Relaxed structures from a DFT study of the gas-phase oxidative addition Rh(acac) + CH3OH → RhH(CH3O)(acac); acac: acetylacetonate

They can include metastable forms and fragments. Learned potentials proposed many of the starting structures.

A free molecule (5 C, 7 H, 2 O and 1 Rh atoms, triplet), relaxed in ωB97X-D3(BJ):
15
pbc="F F F"
Rh -0.348 0.318 2.976
C 1.468 1.999 -0.581
H 2.518 2.024 -0.25
H 1.424 1.676 -1.629
H 1.077 3.025 -0.498
C 0.681 1.098 0.349
O 0.698 1.459 1.567
C 0.025 -0.023 -0.212
H 0.15 -0.137 -1.289
C -0.768 -1.017 0.405
C -1.346 -2.111 -0.47
H -2.443 -2.101 -0.379
H -1.067 -2.005 -1.527
H -0.998 -3.087 -0.097
O -1.071 -1.118 1.635

A free molecule (5 C, 7 H, 2 O and 1 Rh atoms, singlet), relaxed in ωB97X-D3(BJ):
15
pbc="F F F"
Rh 1.603 0.758 -2.32
C -0.232 2.242 1.21
H -0.821 1.74 1.989
H 0.651 2.715 1.668
H -0.835 3.043 0.757
C 0.221 1.291 0.126
O 0.914 1.836 -0.794
C -0.142 -0.068 0.209
H -0.74 -0.351 1.076
C 0.173 -1.107 -0.691
C -0.326 -2.505 -0.405
H 0.535 -3.188 -0.338
H -0.909 -2.561 0.523
H -0.948 -2.844 -1.248
O 0.856 -1.001 -1.761

A free molecule (6 C, 11 H, 3 O and 1 Rh atoms, singlet), relaxed in ωB97X-D3(BJ):
21
pbc="F F F"
Rh 0.836 0.536 -1.284
C 0.855 0.502 2.991
H 0.891 1.594 3.117
H 1.879 0.123 3.129
H 0.196 0.065 3.753
C 0.399 0.186 1.587
O 1.153 0.667 0.677
C -0.756 -0.584 1.388
H -1.295 -0.916 2.275
C -1.245 -1.005 0.136
C -2.463 -1.896 0.077
H -2.855 -2.138 1.073
H -3.246 -1.393 -0.512
H -2.203 -2.826 -0.451
O -0.744 -0.713 -0.994
C 1.804 1.27 -3.152
H 1.35 2.131 -3.678
H 2.375 0.625 -3.849
H 0.788 0.552 -3.021
O 2.396 1.538 -1.973
H -0.116 1.681 -1.289

The reactants' complex (6 C, 11 H, 3 O and 1 Rh atoms, triplet), relaxed in ωB97X-D3(BJ):
21
pbc="F F F"
Rh -0.032 -0.622 1.708
C 0.391 -3.165 -1.778
H -0.539 -3.743 -1.659
H 0.548 -2.943 -2.842
H 1.215 -3.797 -1.412
C 0.308 -1.918 -0.919
O 0.114 -2.154 0.314
C 0.453 -0.665 -1.56
H 0.619 -0.719 -2.637
C 0.413 0.644 -1.025
C 0.603 1.805 -1.984
H 1.469 2.401 -1.655
H 0.758 1.485 -3.023
H -0.281 2.459 -1.933
O 0.232 0.973 0.185
C -1.319 1.649 3.622
H -1.479 0.951 4.454
H -1.241 2.673 4.024
H -2.175 1.588 2.93
O -0.101 1.266 2.981
H 0.045 1.832 2.207
